Relaxed structures from a DFT study of P on O's site in Al2O3 (R-3c)

They can include metastable forms, forms that only their symmetry keeps from distorting, and reference structures, such as a clean host or a free molecule. Many lattices were held, and may come from another functional. Learned potentials proposed many of the starting structures, and made any amorphous part.

A supercell with the defect (32 Al, 47 O and 1 P atoms, charge -1), relaxed in r2SCAN:
80
Lattice="4.7596 8.2438 0 9.5191 0 0 4.7596 -2.7479 -8.6642" pbc="T T T"
Al 14.292 0.001 -8.454
Al 9.523 -0.026 -8.435
Al 11.938 4.11 -8.442
Al 16.688 4.118 -8.389
O 8.063 2.645 -7.687
O 10.316 3.99 -7.698
O 17.388 5.667 -7.657
O 5.706 -1.36 -7.613
O 10.438 -1.379 -7.578
O 7.873 -0.126 -7.592
O 12.651 -0.114 -7.606
O 10.315 1.421 -7.611
O 15.01 1.478 -7.593
O 12.85 2.733 -7.592
O 15.03 4.007 -7.551
O 12.646 5.609 -7.604
Al 9.599 5.499 -6.828
Al 11.976 1.325 -6.74
Al 7.128 1.364 -6.742
Al 14.272 5.502 -6.73
Al 7.158 -1.354 -6.259
Al 9.64 2.489 -6.328
Al 14.253 2.742 -6.261
Al 11.93 -1.416 -6.241
O 8.58 1.241 -5.456
O 8.774 -1.481 -5.409
O 4.03 -1.382 -5.399
O 6.404 0.1 -5.415
O 11.178 0.089 -5.417
O 13.372 1.361 -5.42
O 6.306 2.553 -5.374
O 11.263 2.57 -5.448
P 8.723 4.119 -5.417
O 13.526 4.228 -5.413
O 11.069 5.546 -5.431
O 15.636 5.542 -5.381
Al 4.768 0.026 -4.57
Al 9.528 -0.026 -4.569
Al 11.847 4.127 -4.588
Al 6.856 4.096 -4.5
Al 7.136 1.358 -4.088
Al 11.908 1.37 -4.099
Al 14.199 5.538 -4.089
Al 9.481 5.565 -4.002
O 10.233 1.28 -3.278
O 12.624 2.855 -3.252
O 3.292 0.016 -3.226
O 8.052 -0.002 -3.237
O 5.474 1.259 -3.236
O 5.591 4.147 -3.219
O 10.491 4.152 -3.173
O 12.614 5.402 -3.224
O 10.247 7.01 -3.217
O 14.979 7 -3.238
O 7.777 2.811 -3.144
O 7.817 5.432 -3.131
Al 4.735 2.738 -2.394
Al 9.501 2.77 -2.441
Al 7.11 6.897 -2.388
Al 11.893 6.881 -2.376
Al 4.758 0.003 -1.919
Al 9.509 0.021 -1.932
Al 7.151 4.133 -1.896
Al 11.902 4.126 -1.916
O 1.657 -0.095 -1.112
O 6.403 -0.106 -1.082
O 4.03 1.484 -1.083
O 8.805 1.497 -1.094
O 6.204 2.748 -1.074
O 10.988 2.744 -1.083
O 4.039 3.997 -1.091
O 8.806 4.015 -1.076
O 6.407 5.6 -1.083
O 11.173 5.625 -1.073
O 8.611 6.883 -1.052
O 13.355 6.885 -1.089
Al 4.765 5.511 -0.269
Al 2.384 1.374 -0.246
Al 7.143 1.379 -0.249
Al 9.543 5.497 -0.233

A supercell with the defect (32 Al, 47 O and 1 P atoms, charge -1), relaxed in HSE06:
80
Lattice="4.7596 8.2438 0 9.5191 0 0 4.7596 -2.7479 -8.6642" pbc="T T T"
Al 14.292 0.001 -8.454
Al 9.523 -0.026 -8.434
Al 11.938 4.109 -8.44
Al 16.687 4.118 -8.386
O 8.063 2.647 -7.684
O 10.317 3.988 -7.698
O 17.385 5.668 -7.658
O 5.705 -1.36 -7.613
O 10.437 -1.379 -7.578
O 7.873 -0.126 -7.592
O 12.651 -0.115 -7.606
O 10.315 1.42 -7.61
O 15.01 1.478 -7.594
O 12.851 2.732 -7.591
O 15.03 4.007 -7.552
O 12.646 5.609 -7.604
Al 9.6 5.5 -6.832
Al 11.978 1.324 -6.741
Al 7.127 1.364 -6.743
Al 14.272 5.502 -6.732
Al 7.159 -1.354 -6.257
Al 9.642 2.486 -6.324
Al 14.252 2.743 -6.26
Al 11.932 -1.417 -6.24
O 8.579 1.24 -5.452
O 8.774 -1.481 -5.409
O 4.03 -1.382 -5.398
O 6.405 0.1 -5.415
O 11.179 0.089 -5.417
O 13.372 1.362 -5.421
O 6.306 2.552 -5.377
O 11.264 2.57 -5.445
P 8.725 4.122 -5.417
O 13.526 4.229 -5.413
O 11.069 5.546 -5.432
O 15.634 5.543 -5.383
Al 4.768 0.026 -4.573
Al 9.529 -0.027 -4.569
Al 11.846 4.128 -4.589
Al 6.853 4.096 -4.504
Al 7.137 1.358 -4.086
Al 11.908 1.371 -4.097
Al 14.196 5.538 -4.088
Al 9.482 5.566 -3.998
O 10.234 1.279 -3.278
O 12.625 2.855 -3.252
O 3.292 0.016 -3.226
O 8.052 -0.002 -3.236
O 5.474 1.259 -3.237
O 5.59 4.147 -3.221
O 10.493 4.15 -3.173
O 12.613 5.402 -3.223
O 10.247 7.01 -3.217
O 14.978 7.001 -3.238
O 7.779 2.812 -3.147
O 7.815 5.432 -3.131
Al 4.735 2.738 -2.396
Al 9.501 2.77 -2.444
Al 7.109 6.897 -2.389
Al 11.893 6.881 -2.375
Al 4.758 0.003 -1.918
Al 9.508 0.021 -1.931
Al 7.152 4.134 -1.895
Al 11.902 4.125 -1.915
O 1.656 -0.095 -1.113
O 6.402 -0.106 -1.082
O 4.031 1.484 -1.083
O 8.804 1.497 -1.095
O 6.204 2.748 -1.075
O 10.988 2.743 -1.082
O 4.039 3.997 -1.09
O 8.807 4.014 -1.078
O 6.407 5.599 -1.083
O 11.173 5.625 -1.072
O 8.611 6.883 -1.052
O 13.354 6.886 -1.087
Al 7.142 1.378 -0.251
Al 4.765 5.512 -0.269
Al 2.385 1.373 -0.247
Al 9.544 5.497 -0.235

A supercell with the defect (32 Al, 47 O and 1 P atoms, charge -1), relaxed in PBEsol:
80
Lattice="4.7596 8.2438 0 9.5191 0 0 4.7596 -2.7479 -8.6642" pbc="T T T"
Al 14.293 0.002 -8.454
Al 9.522 -0.028 -8.433
Al 11.936 4.11 -8.439
Al 16.69 4.117 -8.381
O 8.067 2.641 -7.689
O 10.312 3.984 -7.691
O 17.391 5.669 -7.657
O 5.708 -1.357 -7.612
O 10.44 -1.381 -7.577
O 7.872 -0.125 -7.593
O 12.652 -0.119 -7.607
O 10.321 1.42 -7.62
O 15.008 1.481 -7.592
O 12.85 2.734 -7.592
O 12.643 5.61 -7.602
O 15.029 4.006 -7.549
Al 9.598 5.502 -6.825
Al 11.979 1.323 -6.744
Al 7.127 1.367 -6.742
Al 14.271 5.502 -6.73
Al 7.158 -1.352 -6.259
Al 9.644 2.49 -6.336
Al 14.253 2.744 -6.258
Al 11.932 -1.421 -6.24
O 8.579 1.241 -5.457
O 8.774 -1.481 -5.409
O 4.037 -1.387 -5.403
O 6.406 0.102 -5.415
O 11.181 0.089 -5.419
O 13.372 1.361 -5.42
O 6.307 2.553 -5.373
O 11.265 2.57 -5.45
P 8.72 4.113 -5.418
O 13.526 4.23 -5.411
O 11.062 5.549 -5.427
O 15.635 5.544 -5.379
Al 4.77 0.026 -4.571
Al 9.53 -0.025 -4.572
Al 11.842 4.126 -4.589
Al 6.856 4.1 -4.492
Al 7.139 1.359 -4.088
Al 11.908 1.37 -4.099
Al 14.195 5.539 -4.085
Al 9.485 5.565 -4.005
O 10.233 1.279 -3.28
O 12.621 2.857 -3.253
O 3.294 0.014 -3.228
O 8.054 -0.002 -3.238
O 5.475 1.258 -3.236
O 5.586 4.152 -3.21
O 10.49 4.155 -3.174
O 12.609 5.401 -3.222
O 10.248 7.013 -3.218
O 14.979 7.001 -3.237
O 7.772 2.813 -3.143
O 7.814 5.426 -3.138
Al 4.734 2.736 -2.397
Al 9.499 2.772 -2.449
Al 7.111 6.896 -2.39
Al 11.894 6.882 -2.376
Al 4.759 0.002 -1.917
Al 9.509 0.022 -1.93
Al 7.148 4.132 -1.89
Al 11.902 4.126 -1.912
O 1.657 -0.096 -1.11
O 6.404 -0.108 -1.08
O 4.03 1.483 -1.083
O 8.805 1.5 -1.096
O 6.202 2.746 -1.075
O 10.986 2.743 -1.085
O 4.039 3.993 -1.09
O 8.807 4.015 -1.078
O 6.409 5.603 -1.083
O 11.175 5.627 -1.071
O 8.61 6.882 -1.055
O 13.355 6.886 -1.087
Al 7.143 1.38 -0.253
Al 4.765 5.509 -0.274
Al 2.383 1.374 -0.248
Al 9.543 5.498 -0.235

A supercell with the defect (32 Al, 47 O and 1 P atoms, charge -1), relaxed in RPBE:
80
Lattice="4.7596 8.2438 0 9.5191 0 0 4.7596 -2.7479 -8.6642" pbc="T T T"
Al 14.293 0.001 -8.454
Al 9.521 -0.027 -8.432
Al 11.936 4.111 -8.439
Al 16.69 4.117 -8.38
O 8.062 2.643 -7.686
O 10.314 3.987 -7.688
O 17.392 5.664 -7.655
O 5.703 -1.359 -7.611
O 10.436 -1.38 -7.577
O 7.873 -0.121 -7.593
O 12.654 -0.116 -7.607
O 10.322 1.418 -7.618
O 15.01 1.477 -7.592
O 12.846 2.734 -7.592
O 12.645 5.606 -7.602
O 15.032 4.01 -7.549
Al 9.596 5.5 -6.821
Al 11.978 1.323 -6.743
Al 7.127 1.368 -6.741
Al 14.271 5.502 -6.731
Al 7.157 -1.352 -6.259
Al 9.643 2.494 -6.334
Al 14.253 2.745 -6.258
Al 11.933 -1.422 -6.24
O 8.583 1.244 -5.455
O 8.772 -1.478 -5.41
O 4.035 -1.386 -5.403
O 6.404 0.099 -5.415
O 11.179 0.085 -5.419
O 13.375 1.361 -5.419
O 6.307 2.558 -5.374
O 11.262 2.575 -5.448
P 8.719 4.112 -5.417
O 13.524 4.227 -5.411
O 11.064 5.548 -5.426
O 15.64 5.544 -5.38
Al 4.77 0.025 -4.57
Al 9.53 -0.025 -4.571
Al 11.842 4.126 -4.589
Al 6.859 4.102 -4.493
Al 7.14 1.36 -4.089
Al 11.908 1.37 -4.098
Al 14.196 5.538 -4.086
Al 9.484 5.562 -4.009
O 10.235 1.283 -3.28
O 12.624 2.853 -3.253
O 3.29 0.014 -3.228
O 8.05 -0.002 -3.238
O 5.477 1.261 -3.236
O 5.584 4.151 -3.212
O 10.486 4.154 -3.176
O 12.612 5.404 -3.222
O 10.249 7.008 -3.219
O 14.982 6.997 -3.237
O 7.776 2.81 -3.145
O 7.816 5.429 -3.141
Al 4.735 2.736 -2.397
Al 9.499 2.772 -2.45
Al 7.111 6.896 -2.391
Al 11.893 6.882 -2.375
Al 4.759 0.002 -1.917
Al 9.509 0.022 -1.93
Al 7.149 4.132 -1.892
Al 11.902 4.126 -1.913
O 1.654 -0.093 -1.11
O 6.402 -0.105 -1.079
O 4.028 1.48 -1.083
O 8.802 1.496 -1.096
O 6.206 2.746 -1.075
O 10.989 2.743 -1.086
O 4.037 3.997 -1.089
O 8.805 4.018 -1.079
O 6.407 5.6 -1.083
O 11.173 5.623 -1.071
O 8.614 6.882 -1.055
O 13.359 6.886 -1.087
Al 7.142 1.379 -0.253
Al 4.765 5.509 -0.273
Al 2.383 1.374 -0.248
Al 9.543 5.498 -0.235
